Relaxed structures from a DFT study of W at the coincidence interface of Mo(110) with Ti(0001)

They can include metastable forms and reference structures, such as a clean host or a free molecule. Learned potentials proposed many of the starting structures, and made any amorphous part.

A periodic cell (Mo90Ti56W), relaxed in r2SCAN with the first 29 atoms held:
147
Lattice="0 7.7175 0 -13.6428 0 0 -0.4604 0.2847 22.5876" pbc="T T T"
Ti -8.291 3.054 19.287
Ti -9.329 5.986 19.28
Ti -10.351 1.197 19.369
Ti -13.25 1.734 19.386
Ti -2.464 1.994 19.376
Ti -5.329 2.305 19.384
Ti -11.328 4.028 19.397
Ti -0.557 4.403 19.378
Ti -3.414 4.654 19.372
Ti -6.286 5.035 19.383
Ti -12.299 6.763 19.404
Ti -1.513 7.059 19.379
Ti -4.371 7.33 19.373
Ti -7.268 7.846 19.357
Mo -0.627 0.633 21.62
Mo -8.83 0.688 21.631
Mo -3.367 0.73 21.611
Mo -9.736 3.237 21.642
Mo -1.538 3.235 21.611
Mo -4.283 3.332 21.618
Mo -13.357 5.752 21.632
Mo -2.453 5.841 21.608
Mo -7.922 5.859 21.638
Mo -5.194 5.923 21.632
Mo -11.559 0.61 21.684
Mo -6.092 0.772 21.662
Mo -12.452 3.169 21.651
Mo -7.003 3.317 21.664
Mo -10.648 5.784 21.671
Mo -12.922 1.666 1.25
Mo -4.737 1.701 1.247
Mo -2.008 1.684 1.228
Mo -0.187 4.241 1.237
Mo -2.917 4.265 1.23
Mo -3.828 6.842 1.238
Mo -1.097 6.821 1.232
Mo -10.179 1.655 1.284
Mo -7.47 1.697 1.294
Mo -11.093 4.226 1.27
Mo -8.372 4.254 1.302
Mo -5.651 4.279 1.256
Mo -12.01 6.805 1.261
Mo -9.274 6.808 1.302
Mo -6.563 6.85 1.273
Mo -11.117 0.385 3.486
Mo -8.375 0.386 3.49
Mo -5.643 0.39 3.483
Mo -2.923 0.392 3.469
Mo -0.203 0.381 3.469
Mo -12.025 2.953 3.477
Mo -9.291 2.961 3.492
Mo -6.55 2.959 3.487
Mo -3.83 2.968 3.472
Mo -1.11 2.958 3.469
Mo -12.935 5.524 3.473
Mo -10.205 5.532 3.489
Mo -7.461 5.53 3.491
Mo -4.735 5.539 3.474
Mo -2.018 5.533 3.465
Mo -12.946 1.664 5.708
Mo -10.21 1.661 5.705
Mo -7.476 1.665 5.717
Mo -4.748 1.667 5.714
Mo -2.029 1.665 5.707
Mo -11.123 4.234 5.707
Mo -8.386 4.236 5.712
Mo -5.658 4.24 5.717
Mo -2.934 4.239 5.709
Mo -0.215 4.237 5.702
Mo -12.037 6.807 5.706
Mo -9.298 6.808 5.71
Mo -6.564 6.811 5.714
Mo -3.842 6.812 5.712
Mo -1.12 6.809 5.706
Mo -11.123 0.363 7.916
Mo -8.39 0.378 7.916
Mo -5.668 0.38 7.943
Mo -2.945 0.372 7.941
Mo -0.222 0.36 7.926
Mo -12.043 2.931 7.907
Mo -9.308 2.946 7.924
Mo -3.854 2.948 7.944
Mo -1.127 2.937 7.933
Mo -6.572 2.952 7.936
Mo -12.947 5.503 7.923
Mo -10.215 5.512 7.917
Mo -7.488 5.525 7.932
Mo -4.761 5.524 7.945
Mo -2.037 5.513 7.938
Mo -12.953 1.612 10.12
Mo -10.224 1.617 10.112
Mo -2.045 1.645 10.144
Mo -11.127 4.19 10.133
Mo -8.392 4.223 10.117
Mo -2.952 4.235 10.149
Mo -0.223 4.192 10.129
Mo -12.061 6.758 10.102
Mo -9.32 6.773 10.127
Mo -6.602 6.835 10.15
Mo -1.136 6.778 10.139
Mo -7.504 1.676 10.15
Mo -4.775 1.686 10.153
Mo -5.687 4.264 10.154
Mo -3.864 6.819 10.154
Ti -12.07 2.726 12.319
Ti -11.142 7.857 12.313
Ti -13.827 0.274 12.378
Ti -2.945 0.38 12.397
Ti -8.473 0.473 12.38
Ti -5.704 0.495 12.395
Ti -1.11 2.861 12.385
Ti -9.397 2.984 12.359
Ti -3.861 3.003 12.392
Ti -6.63 3.091 12.419
Ti -12.912 5.377 12.351
W -10.299 5.39 12.354
Ti -2.023 5.476 12.402
Ti -7.622 5.628 12.374
Ti -4.797 5.608 12.394
Ti -13.18 1.644 14.74
Ti -2.428 2.004 14.738
Ti -5.281 2.406 14.746
Ti -11.235 3.952 14.675
Ti -0.497 4.335 14.731
Ti -3.399 4.693 14.749
Ti -9.331 6.137 14.749
Ti -12.226 6.652 14.711
Ti -1.464 7.036 14.732
Ti -4.346 7.397 14.749
Ti -7.259 0.335 14.818
Ti -10.257 1.19 14.785
Ti -6.25 5.191 14.759
Ti -8.303 3.246 14.877
Ti -2.86 0.368 17.05
Ti -6.617 3.492 17.045
Ti -1.898 5.387 17.048
Ti -7.619 6.214 17.028
Ti -5.71 0.77 17.064
Ti -8.646 1.281 17.073
Ti -11.666 2.165 17.066
Ti -0.941 2.67 17.055
Ti -3.813 3.063 17.057
Ti -9.729 4.186 17.067
Ti -12.627 4.915 17.065
Ti -4.769 5.78 17.063
Ti -10.736 7.061 17.062
Ti -13.609 7.654 17.061

A periodic cell (Mo89Ti56W), relaxed in r2SCAN with the first 29 atoms held:
146
Lattice="0 7.7175 0 -13.6428 0 0 -0.4604 0.2847 22.5876" pbc="T T T"
Ti -8.291 3.054 19.287
Ti -9.329 5.986 19.28
Ti -10.351 1.197 19.369
Ti -13.25 1.734 19.386
Ti -2.464 1.994 19.376
Ti -5.329 2.305 19.384
Ti -11.328 4.028 19.397
Ti -0.557 4.403 19.378
Ti -3.414 4.654 19.372
Ti -6.286 5.035 19.383
Ti -12.299 6.763 19.404
Ti -1.513 7.059 19.379
Ti -4.371 7.33 19.373
Ti -7.268 7.846 19.357
Mo -0.627 0.633 21.62
Mo -8.83 0.688 21.631
Mo -3.367 0.73 21.611
Mo -9.736 3.237 21.642
Mo -1.538 3.235 21.611
Mo -4.283 3.332 21.618
Mo -13.357 5.752 21.632
Mo -2.453 5.841 21.608
Mo -7.922 5.859 21.638
Mo -5.194 5.923 21.632
Mo -11.559 0.61 21.684
Mo -6.092 0.772 21.662
Mo -12.452 3.169 21.651
Mo -7.003 3.317 21.664
Mo -10.648 5.784 21.671
Mo -1.997 1.694 1.232
Mo -2.906 4.275 1.233
Mo -0.178 4.251 1.239
Mo -1.088 6.831 1.234
Mo -3.815 6.852 1.24
Mo -12.912 1.677 1.251
Mo -10.167 1.667 1.283
Mo -7.457 1.71 1.296
Mo -4.726 1.711 1.25
Mo -11.082 4.238 1.268
Mo -8.36 4.267 1.304
Mo -5.639 4.29 1.259
Mo -12 6.816 1.262
Mo -9.261 6.822 1.3
Mo -6.55 6.862 1.276
Mo -11.098 0.405 3.487
Mo -8.356 0.409 3.491
Mo -5.62 0.409 3.486
Mo -2.902 0.412 3.476
Mo -0.184 0.401 3.475
Mo -12.006 2.972 3.479
Mo -9.272 2.983 3.493
Mo -6.528 2.98 3.49
Mo -3.808 2.988 3.478
Mo -1.092 2.978 3.475
Mo -12.916 5.543 3.476
Mo -10.187 5.554 3.492
Mo -7.44 5.551 3.49
Mo -4.714 5.558 3.482
Mo -1.997 5.554 3.476
Mo -12.92 1.695 5.71
Mo -10.183 1.694 5.708
Mo -7.441 1.699 5.715
Mo -4.713 1.702 5.721
Mo -1.994 1.692 5.719
Mo -11.099 4.269 5.709
Mo -8.353 4.267 5.708
Mo -5.624 4.278 5.721
Mo -2.901 4.267 5.722
Mo -0.183 4.264 5.715
Mo -12.012 6.841 5.708
Mo -9.267 6.837 5.706
Mo -6.535 6.848 5.719
Mo -3.806 6.843 5.724
Mo -1.089 6.833 5.718
Mo -11.085 0.395 7.902
Mo -8.374 0.436 7.919
W -5.627 0.426 7.948
Mo -0.17 0.392 7.946
Mo -11.99 2.96 7.92
Mo -9.28 3.001 7.903
Mo -6.539 3.005 7.936
Mo -12.9 5.531 7.938
Mo -10.181 5.556 7.897
Mo -7.456 5.584 7.933
Mo -2.897 0.407 7.964
Mo -3.809 2.986 7.963
Mo -1.082 2.97 7.954
Mo -1.99 5.544 7.963
Mo -4.718 5.566 7.959
Mo -12.913 1.623 10.119
Mo -7.439 1.775 10.105
Mo -13.81 4.185 10.148
Mo -8.35 4.321 10.114
Mo -12 6.799 10.127
Mo -9.266 6.868 10.144
Mo -6.551 6.931 10.142
Mo -10.172 1.704 10.157
Mo -4.727 1.75 10.168
Mo -1.989 1.655 10.175
Mo -11.082 4.255 10.153
Mo -5.641 4.347 10.157
Mo -2.903 4.26 10.177
Mo -1.075 6.771 10.167
Mo -3.819 6.866 10.174
Ti -2.89 0.382 12.418
Ti -5.75 0.646 12.412
Ti -8.649 1.159 12.416
Ti -11.719 2.205 12.442
Ti -0.98 2.755 12.419
Ti -3.84 3.037 12.416
Ti -6.7 3.333 12.392
Ti -12.705 5.034 12.413
Ti -1.939 5.437 12.418
Ti -4.796 5.693 12.417
Ti -7.672 6.058 12.397
Ti -13.664 7.773 12.408
Ti -9.66 4.067 12.502
Ti -10.691 6.989 12.513
Ti -7.332 0.243 14.703
Ti -10.335 1.07 14.729
Ti -13.247 1.586 14.746
Ti -2.474 2.009 14.737
Ti -5.37 2.445 14.714
Ti -8.283 3.053 14.72
Ti -11.356 3.838 14.733
Ti -0.555 4.312 14.74
Ti -3.44 4.71 14.739
Ti -6.36 5.189 14.701
Ti -9.301 5.93 14.742
Ti -12.319 6.576 14.748
Ti -1.512 7.026 14.733
Ti -4.405 7.427 14.732
Ti -5.754 0.779 17.045
Ti -6.681 3.504 17.044
Ti -2.879 0.361 17.054
Ti -8.652 1.28 17.066
Ti -11.671 2.113 17.087
Ti -0.95 2.657 17.061
Ti -3.843 3.059 17.058
Ti -9.686 4.124 17.052
Ti -12.634 4.892 17.091
Ti -1.912 5.378 17.052
Ti -4.8 5.772 17.053
Ti -7.636 6.239 17.056
Ti -10.71 7.01 17.069
Ti -13.625 7.639 17.08

A periodic cell (Mo89Ti56W), relaxed in r2SCAN with the first 29 atoms held:
146
Lattice="0 7.7175 0 -13.6428 0 0 -0.4604 0.2847 22.5876" pbc="T T T"
Ti -8.291 3.054 19.287
Ti -9.329 5.986 19.28
Ti -10.351 1.197 19.369
Ti -13.25 1.734 19.386
Ti -2.464 1.994 19.376
Ti -5.329 2.305 19.384
Ti -11.328 4.028 19.397
Ti -0.557 4.403 19.378
Ti -3.414 4.654 19.372
Ti -6.286 5.035 19.383
Ti -12.299 6.763 19.404
Ti -1.513 7.059 19.379
Ti -4.371 7.33 19.373
Ti -7.268 7.846 19.357
Mo -0.627 0.633 21.62
Mo -8.83 0.688 21.631
Mo -3.367 0.73 21.611
Mo -9.736 3.237 21.642
Mo -1.538 3.235 21.611
Mo -4.283 3.332 21.618
Mo -13.357 5.752 21.632
Mo -2.453 5.841 21.608
Mo -7.922 5.859 21.638
Mo -5.194 5.923 21.632
Mo -11.559 0.61 21.684
Mo -6.092 0.772 21.662
Mo -12.452 3.169 21.651
Mo -7.003 3.317 21.664
Mo -10.648 5.784 21.671
Mo -1.997 1.695 1.232
Mo -2.907 4.275 1.233
Mo -0.178 4.252 1.239
Mo -1.088 6.831 1.234
Mo -3.816 6.852 1.24
Mo -12.912 1.677 1.251
Mo -10.167 1.667 1.283
Mo -7.457 1.71 1.296
Mo -4.726 1.711 1.25
Mo -11.082 4.238 1.268
Mo -8.36 4.267 1.304
Mo -5.639 4.29 1.258
Mo -12 6.816 1.262
Mo -9.261 6.822 1.3
Mo -6.55 6.863 1.276
Mo -11.098 0.405 3.487
Mo -8.356 0.409 3.491
Mo -5.62 0.409 3.487
Mo -2.903 0.412 3.475
Mo -0.184 0.401 3.475
Mo -12.006 2.973 3.479
Mo -9.273 2.983 3.493
Mo -6.528 2.98 3.492
Mo -3.808 2.988 3.479
Mo -1.091 2.978 3.474
Mo -12.916 5.543 3.477
Mo -10.187 5.554 3.492
Mo -7.44 5.552 3.491
Mo -4.715 5.557 3.481
Mo -1.997 5.553 3.474
Mo -12.919 1.695 5.71
Mo -10.182 1.694 5.708
Mo -7.443 1.699 5.714
Mo -4.713 1.701 5.724
Mo -1.995 1.692 5.719
Mo -11.099 4.269 5.708
Mo -8.353 4.267 5.709
Mo -5.624 4.278 5.723
Mo -2.901 4.267 5.72
Mo -0.183 4.264 5.715
Mo -12.011 6.841 5.708
Mo -9.267 6.837 5.707
Mo -6.535 6.848 5.72
Mo -3.807 6.842 5.721
Mo -1.09 6.834 5.719
Mo -11.083 0.396 7.902
Mo -8.373 0.436 7.919
Mo -5.629 0.425 7.949
Mo -0.169 0.393 7.945
Mo -11.99 2.96 7.919
Mo -9.28 3.001 7.903
Mo -6.539 3.004 7.938
Mo -12.9 5.53 7.938
Mo -10.181 5.557 7.897
Mo -7.457 5.582 7.932
W -2.9 0.407 7.964
Mo -3.809 2.99 7.963
Mo -1.083 2.967 7.955
Mo -1.99 5.544 7.962
Mo -4.718 5.57 7.96
Mo -12.911 1.625 10.12
Mo -7.441 1.779 10.107
Mo -13.809 4.186 10.148
Mo -8.35 4.323 10.114
Mo -11.999 6.8 10.127
Mo -9.263 6.87 10.143
Mo -6.549 6.933 10.139
Mo -10.172 1.705 10.157
Mo -4.726 1.748 10.166
Mo -1.988 1.656 10.176
Mo -11.082 4.256 10.152
Mo -5.641 4.347 10.155
Mo -2.903 4.26 10.178
Mo -1.077 6.774 10.166
Mo -3.819 6.863 10.177
Ti -2.89 0.384 12.42
Ti -5.75 0.648 12.409
Ti -8.648 1.158 12.417
Ti -11.719 2.206 12.443
Ti -0.979 2.756 12.419
Ti -3.841 3.037 12.415
Ti -6.698 3.332 12.39
Ti -12.706 5.036 12.412
Ti -1.937 5.437 12.42
Ti -4.799 5.694 12.417
Ti -7.669 6.059 12.396
Ti -13.663 7.773 12.409
Ti -9.659 4.068 12.501
Ti -10.691 6.991 12.512
Ti -7.33 0.244 14.704
Ti -10.335 1.071 14.729
Ti -13.247 1.586 14.746
Ti -2.473 2.011 14.737
Ti -5.369 2.445 14.715
Ti -8.283 3.054 14.719
Ti -11.356 3.839 14.733
Ti -0.554 4.312 14.74
Ti -3.441 4.711 14.739
Ti -6.36 5.188 14.701
Ti -9.3 5.932 14.741
Ti -12.319 6.577 14.747
Ti -1.512 7.028 14.733
Ti -4.406 7.428 14.731
Ti -5.754 0.779 17.046
Ti -6.681 3.504 17.044
Ti -2.88 0.362 17.053
Ti -8.652 1.281 17.066
Ti -11.671 2.114 17.087
Ti -0.95 2.657 17.061
Ti -3.842 3.06 17.058
Ti -9.686 4.125 17.052
Ti -12.633 4.892 17.091
Ti -1.912 5.378 17.052
Ti -4.8 5.772 17.053
Ti -7.635 6.239 17.056
Ti -10.71 7.011 17.069
Ti -13.625 7.639 17.08

A periodic cell (Mo89Ti56W), relaxed in r2SCAN with the first 29 atoms held:
146
Lattice="0 7.7175 0 -13.6428 0 0 -0.4604 0.2847 22.5876" pbc="T T T"
Ti -8.291 3.054 19.287
Ti -9.329 5.986 19.28
Ti -10.351 1.197 19.369
Ti -13.25 1.734 19.386
Ti -2.464 1.994 19.376
Ti -5.329 2.305 19.384
Ti -11.328 4.028 19.397
Ti -0.557 4.403 19.378
Ti -3.414 4.654 19.372
Ti -6.286 5.035 19.383
Ti -12.299 6.763 19.404
Ti -1.513 7.059 19.379
Ti -4.371 7.33 19.373
Ti -7.268 7.846 19.357
Mo -0.627 0.633 21.62
Mo -8.83 0.688 21.631
Mo -3.367 0.73 21.611
Mo -9.736 3.237 21.642
Mo -1.538 3.235 21.611
Mo -4.283 3.332 21.618
Mo -13.357 5.752 21.632
Mo -2.453 5.841 21.608
Mo -7.922 5.859 21.638
Mo -5.194 5.923 21.632
Mo -11.559 0.61 21.684
Mo -6.092 0.772 21.662
Mo -12.452 3.169 21.651
Mo -7.003 3.317 21.664
Mo -10.648 5.784 21.671
Mo -1.997 1.695 1.232
Mo -2.907 4.275 1.233
Mo -0.178 4.251 1.239
Mo -1.088 6.831 1.234
Mo -3.815 6.852 1.241
Mo -12.912 1.677 1.251
Mo -10.167 1.668 1.283
Mo -7.457 1.71 1.296
Mo -4.726 1.711 1.25
Mo -11.082 4.238 1.268
Mo -8.36 4.267 1.304
Mo -5.639 4.29 1.259
Mo -12 6.817 1.262
Mo -9.261 6.822 1.3
Mo -6.55 6.862 1.276
Mo -11.098 0.405 3.487
Mo -8.356 0.409 3.491
Mo -5.621 0.409 3.486
Mo -2.902 0.412 3.476
Mo -0.184 0.402 3.476
Mo -12.006 2.973 3.479
Mo -9.273 2.984 3.493
Mo -6.528 2.98 3.49
Mo -3.808 2.988 3.478
Mo -1.092 2.978 3.474
Mo -12.916 5.543 3.476
Mo -10.187 5.554 3.492
Mo -7.44 5.551 3.492
Mo -4.714 5.558 3.482
Mo -1.996 5.554 3.474
Mo -12.92 1.695 5.71
Mo -10.183 1.694 5.708
Mo -7.444 1.698 5.713
Mo -4.714 1.701 5.721
Mo -1.996 1.692 5.721
Mo -11.099 4.269 5.708
Mo -8.353 4.268 5.709
Mo -5.623 4.277 5.724
Mo -2.9 4.268 5.721
Mo -0.182 4.264 5.714
Mo -12.012 6.842 5.708
Mo -9.266 6.837 5.707
Mo -6.534 6.849 5.72
Mo -3.806 6.843 5.721
Mo -1.089 6.834 5.718
Mo -11.084 0.396 7.902
Mo -8.373 0.436 7.919
Mo -5.627 0.428 7.949
Mo -0.171 0.391 7.946
Mo -11.989 2.96 7.919
Mo -9.281 3.001 7.903
Mo -6.541 3.003 7.938
Mo -12.9 5.532 7.937
Mo -10.182 5.557 7.897
Mo -7.457 5.583 7.932
Mo -2.899 0.406 7.964
W -3.809 2.989 7.962
Mo -1.08 2.97 7.954
Mo -1.991 5.544 7.963
Mo -4.719 5.57 7.958
Mo -12.913 1.624 10.119
Mo -7.443 1.778 10.108
Mo -13.808 4.186 10.149
Mo -8.35 4.324 10.114
Mo -11.999 6.8 10.127
Mo -9.263 6.87 10.142
Mo -6.548 6.933 10.138
Mo -10.172 1.706 10.157
Mo -4.731 1.748 10.169
Mo -1.992 1.657 10.173
Mo -11.082 4.255 10.153
Mo -5.639 4.346 10.155
Mo -2.901 4.261 10.179
Mo -1.075 6.773 10.166
Mo -3.817 6.864 10.176
Ti -2.888 0.383 12.417
Ti -5.751 0.646 12.41
Ti -8.647 1.157 12.418
Ti -11.718 2.205 12.442
Ti -0.979 2.754 12.419
Ti -3.84 3.037 12.418
Ti -6.7 3.333 12.392
Ti -12.704 5.035 12.414
Ti -1.938 5.437 12.42
Ti -4.799 5.694 12.416
Ti -7.668 6.058 12.394
Ti -13.665 7.775 12.407
Ti -9.659 4.066 12.5
Ti -10.691 6.99 12.512
Ti -7.33 0.243 14.704
Ti -10.335 1.07 14.729
Ti -13.246 1.586 14.746
Ti -2.473 2.009 14.737
Ti -5.371 2.445 14.714
Ti -8.284 3.053 14.72
Ti -11.355 3.838 14.733
Ti -0.555 4.312 14.74
Ti -3.441 4.711 14.739
Ti -6.36 5.189 14.701
Ti -9.3 5.931 14.74
Ti -12.319 6.577 14.747
Ti -1.511 7.027 14.733
Ti -4.404 7.428 14.732
Ti -5.754 0.779 17.046
Ti -6.681 3.504 17.044
Ti -2.879 0.361 17.053
Ti -8.652 1.28 17.066
Ti -11.671 2.113 17.087
Ti -0.95 2.657 17.061
Ti -3.843 3.06 17.058
Ti -9.686 4.124 17.052
Ti -12.634 4.892 17.091
Ti -1.912 5.377 17.052
Ti -4.8 5.772 17.053
Ti -7.636 6.239 17.056
Ti -10.71 7.01 17.069
Ti -13.624 7.639 17.079

A periodic cell (Mo89Ti56W), relaxed in r2SCAN with the first 29 atoms held:
146
Lattice="0 7.7175 0 -13.6428 0 0 -0.4604 0.2847 22.5876" pbc="T T T"
Ti -8.291 3.054 19.287
Ti -9.329 5.986 19.28
Ti -10.351 1.197 19.369
Ti -13.25 1.734 19.386
Ti -2.464 1.994 19.376
Ti -5.329 2.305 19.384
Ti -11.328 4.028 19.397
Ti -0.557 4.403 19.378
Ti -3.414 4.654 19.372
Ti -6.286 5.035 19.383
Ti -12.299 6.763 19.404
Ti -1.513 7.059 19.379
Ti -4.371 7.33 19.373
Ti -7.268 7.846 19.357
Mo -0.627 0.633 21.62
Mo -8.83 0.688 21.631
Mo -3.367 0.73 21.611
Mo -9.736 3.237 21.642
Mo -1.538 3.235 21.611
Mo -4.283 3.332 21.618
Mo -13.357 5.752 21.632
Mo -2.453 5.841 21.608
Mo -7.922 5.859 21.638
Mo -5.194 5.923 21.632
Mo -11.559 0.61 21.684
Mo -6.092 0.772 21.662
Mo -12.452 3.169 21.651
Mo -7.003 3.317 21.664
Mo -10.648 5.784 21.671
Mo -1.997 1.694 1.232
Mo -2.907 4.275 1.233
Mo -0.178 4.251 1.239
Mo -1.088 6.831 1.234
Mo -3.816 6.851 1.24
Mo -12.912 1.677 1.251
Mo -10.167 1.667 1.284
Mo -7.457 1.71 1.296
Mo -4.726 1.711 1.25
Mo -11.082 4.238 1.268
Mo -8.36 4.267 1.304
Mo -5.639 4.29 1.259
Mo -12 6.817 1.262
Mo -9.261 6.822 1.3
Mo -6.55 6.862 1.276
Mo -11.098 0.405 3.487
Mo -8.356 0.409 3.491
Mo -5.62 0.409 3.487
Mo -2.903 0.411 3.475
Mo -0.184 0.401 3.475
Mo -12.006 2.972 3.479
Mo -9.273 2.983 3.493
Mo -6.528 2.98 3.491
Mo -3.809 2.988 3.479
Mo -1.092 2.978 3.473
Mo -12.915 5.543 3.475
Mo -10.187 5.554 3.492
Mo -7.44 5.552 3.491
Mo -4.714 5.558 3.483
Mo -1.997 5.553 3.475
Mo -12.921 1.695 5.711
Mo -10.182 1.694 5.708
Mo -7.443 1.699 5.714
Mo -4.715 1.701 5.722
Mo -1.996 1.69 5.719
Mo -11.098 4.27 5.708
Mo -8.352 4.267 5.709
Mo -5.624 4.278 5.723
Mo -2.9 4.266 5.723
Mo -0.183 4.264 5.713
Mo -12.011 6.841 5.708
Mo -9.266 6.838 5.707
Mo -6.534 6.849 5.721
Mo -3.806 6.843 5.723
Mo -1.09 6.833 5.716
Mo -11.084 0.395 7.902
Mo -8.372 0.437 7.919
Mo -5.627 0.425 7.949
Mo -0.171 0.39 7.944
Mo -11.988 2.961 7.918
Mo -9.278 3.001 7.903
Mo -6.54 3.003 7.938
Mo -12.901 5.529 7.938
Mo -10.181 5.557 7.897
Mo -7.457 5.582 7.932
Mo -2.9 0.41 7.965
Mo -3.811 2.989 7.963
W -1.083 2.969 7.953
Mo -1.991 5.547 7.963
Mo -4.719 5.569 7.96
Mo -12.916 1.627 10.117
Mo -7.441 1.779 10.107
Mo -8.35 4.323 10.114
Mo -11.999 6.801 10.127
Mo -9.263 6.871 10.142
Mo -6.548 6.933 10.139
Mo -10.172 1.706 10.157
Mo -4.73 1.749 10.168
Mo -1.992 1.654 10.175
Mo -13.807 4.187 10.151
Mo -11.079 4.258 10.154
Mo -5.641 4.348 10.156
Mo -2.901 4.258 10.176
Mo -1.075 6.772 10.168
Mo -3.818 6.864 10.175
Ti -2.89 0.383 12.418
Ti -5.749 0.646 12.409
Ti -8.647 1.156 12.416
Ti -11.718 2.204 12.441
Ti -0.979 2.755 12.421
Ti -3.84 3.037 12.415
Ti -6.699 3.332 12.392
Ti -12.703 5.034 12.416
Ti -1.94 5.436 12.42
Ti -4.798 5.693 12.415
Ti -7.669 6.058 12.395
Ti -13.662 7.772 12.409
Ti -9.659 4.066 12.502
Ti -10.691 6.989 12.512
Ti -7.33 0.242 14.703
Ti -10.335 1.07 14.729
Ti -13.246 1.586 14.746
Ti -2.475 2.009 14.737
Ti -5.369 2.445 14.714
Ti -8.283 3.053 14.72
Ti -11.356 3.837 14.733
Ti -0.554 4.313 14.74
Ti -3.441 4.71 14.74
Ti -6.36 5.188 14.701
Ti -9.3 5.931 14.741
Ti -12.318 6.576 14.748
Ti -1.512 7.028 14.733
Ti -4.404 7.427 14.732
Ti -5.754 0.779 17.045
Ti -6.681 3.504 17.044
Ti -2.879 0.361 17.054
Ti -8.652 1.28 17.066
Ti -11.671 2.113 17.086
Ti -0.95 2.657 17.061
Ti -3.843 3.059 17.058
Ti -9.686 4.124 17.052
Ti -12.633 4.892 17.092
Ti -1.912 5.378 17.052
Ti -4.8 5.772 17.052
Ti -7.635 6.239 17.056
Ti -10.71 7.01 17.069
Ti -13.625 7.639 17.08

A periodic cell (Mo89Ti56W), relaxed in r2SCAN with the first 29 atoms held:
146
Lattice="0 7.7175 0 -13.6428 0 0 -0.4604 0.2847 22.5876" pbc="T T T"
Ti -8.291 3.054 19.287
Ti -9.329 5.986 19.28
Ti -10.351 1.197 19.369
Ti -13.25 1.734 19.386
Ti -2.464 1.994 19.376
Ti -5.329 2.305 19.384
Ti -11.328 4.028 19.397
Ti -0.557 4.403 19.378
Ti -3.414 4.654 19.372
Ti -6.286 5.035 19.383
Ti -12.299 6.763 19.404
Ti -1.513 7.059 19.379
Ti -4.371 7.33 19.373
Ti -7.268 7.846 19.357
Mo -0.627 0.633 21.62
Mo -8.83 0.688 21.631
Mo -3.367 0.73 21.611
Mo -9.736 3.237 21.642
Mo -1.538 3.235 21.611
Mo -4.283 3.332 21.618
Mo -13.357 5.752 21.632
Mo -2.453 5.841 21.608
Mo -7.922 5.859 21.638
Mo -5.194 5.923 21.632
Mo -11.559 0.61 21.684
Mo -6.092 0.772 21.662
Mo -12.452 3.169 21.651
Mo -7.003 3.317 21.664
Mo -10.648 5.784 21.671
Mo -1.997 1.695 1.232
Mo -2.907 4.275 1.233
Mo -0.178 4.252 1.239
Mo -1.088 6.831 1.234
Mo -3.815 6.852 1.24
Mo -12.913 1.677 1.251
Mo -10.167 1.667 1.284
Mo -7.457 1.71 1.296
Mo -4.726 1.711 1.251
Mo -11.082 4.238 1.268
Mo -8.36 4.268 1.304
Mo -5.639 4.29 1.258
Mo -12 6.817 1.262
Mo -9.262 6.822 1.3
Mo -6.55 6.862 1.276
Mo -11.098 0.405 3.486
Mo -8.356 0.409 3.492
Mo -5.62 0.41 3.487
Mo -2.902 0.413 3.475
Mo -0.184 0.402 3.475
Mo -12.006 2.973 3.479
Mo -9.273 2.984 3.492
Mo -6.528 2.98 3.49
Mo -3.808 2.988 3.479
Mo -1.092 2.979 3.476
Mo -12.916 5.543 3.476
Mo -10.187 5.554 3.492
Mo -7.44 5.552 3.491
Mo -4.714 5.558 3.481
Mo -1.997 5.554 3.475
Mo -12.92 1.695 5.71
Mo -10.183 1.694 5.709
Mo -7.443 1.7 5.714
Mo -4.714 1.702 5.721
Mo -1.995 1.691 5.72
Mo -11.099 4.27 5.709
Mo -8.354 4.267 5.708
Mo -5.625 4.277 5.721
Mo -2.902 4.268 5.723
Mo -0.183 4.264 5.715
Mo -12.012 6.841 5.708
Mo -9.267 6.838 5.707
Mo -6.533 6.849 5.722
Mo -3.805 6.843 5.721
Mo -1.088 6.835 5.717
Mo -11.085 0.396 7.902
Mo -8.373 0.438 7.919
Mo -5.628 0.428 7.948
Mo -0.171 0.393 7.946
Mo -11.99 2.961 7.919
Mo -9.28 3.001 7.903
Mo -6.539 3.005 7.939
Mo -12.9 5.532 7.938
Mo -10.183 5.557 7.897
Mo -7.459 5.582 7.932
Mo -2.901 0.405 7.965
Mo -3.808 2.988 7.963
Mo -1.082 2.968 7.955
Mo -1.988 5.546 7.963
W -4.719 5.568 7.958
Mo -12.914 1.625 10.119
Mo -7.442 1.778 10.107
Mo -13.81 4.185 10.148
Mo -8.352 4.323 10.115
Mo -12 6.799 10.127
Mo -9.263 6.871 10.142
Mo -6.546 6.932 10.137
Mo -10.172 1.705 10.156
Mo -4.729 1.749 10.168
Mo -1.99 1.656 10.174
Mo -11.082 4.257 10.154
Mo -5.644 4.347 10.159
Mo -2.906 4.262 10.177
Mo -1.074 6.772 10.168
Mo -3.816 6.865 10.177
Ti -2.889 0.383 12.418
Ti -5.751 0.646 12.409
Ti -8.646 1.151 12.414
Ti -11.718 2.202 12.441
Ti -0.98 2.755 12.417
Ti -3.838 3.036 12.415
Ti -6.7 3.33 12.394
Ti -12.704 5.032 12.414
Ti -1.938 5.435 12.42
Ti -4.798 5.692 12.419
Ti -7.67 6.057 12.395
Ti -13.664 7.772 12.409
Ti -9.657 4.061 12.503
Ti -10.69 6.984 12.512
Ti -7.329 0.241 14.703
Ti -10.334 1.068 14.728
Ti -13.246 1.585 14.746
Ti -2.473 2.008 14.737
Ti -5.368 2.444 14.714
Ti -8.283 3.049 14.721
Ti -11.355 3.836 14.733
Ti -0.554 4.311 14.74
Ti -3.44 4.709 14.739
Ti -6.361 5.186 14.701
Ti -9.299 5.928 14.741
Ti -12.319 6.575 14.747
Ti -1.512 7.026 14.733
Ti -4.404 7.427 14.732
Ti -5.754 0.778 17.046
Ti -6.681 3.503 17.044
Ti -2.879 0.361 17.053
Ti -8.652 1.279 17.066
Ti -11.67 2.112 17.086
Ti -0.949 2.656 17.061
Ti -3.842 3.059 17.058
Ti -9.685 4.123 17.052
Ti -12.633 4.891 17.091
Ti -1.912 5.377 17.052
Ti -4.8 5.771 17.053
Ti -7.635 6.238 17.057
Ti -10.71 7.009 17.069
Ti -13.625 7.638 17.08
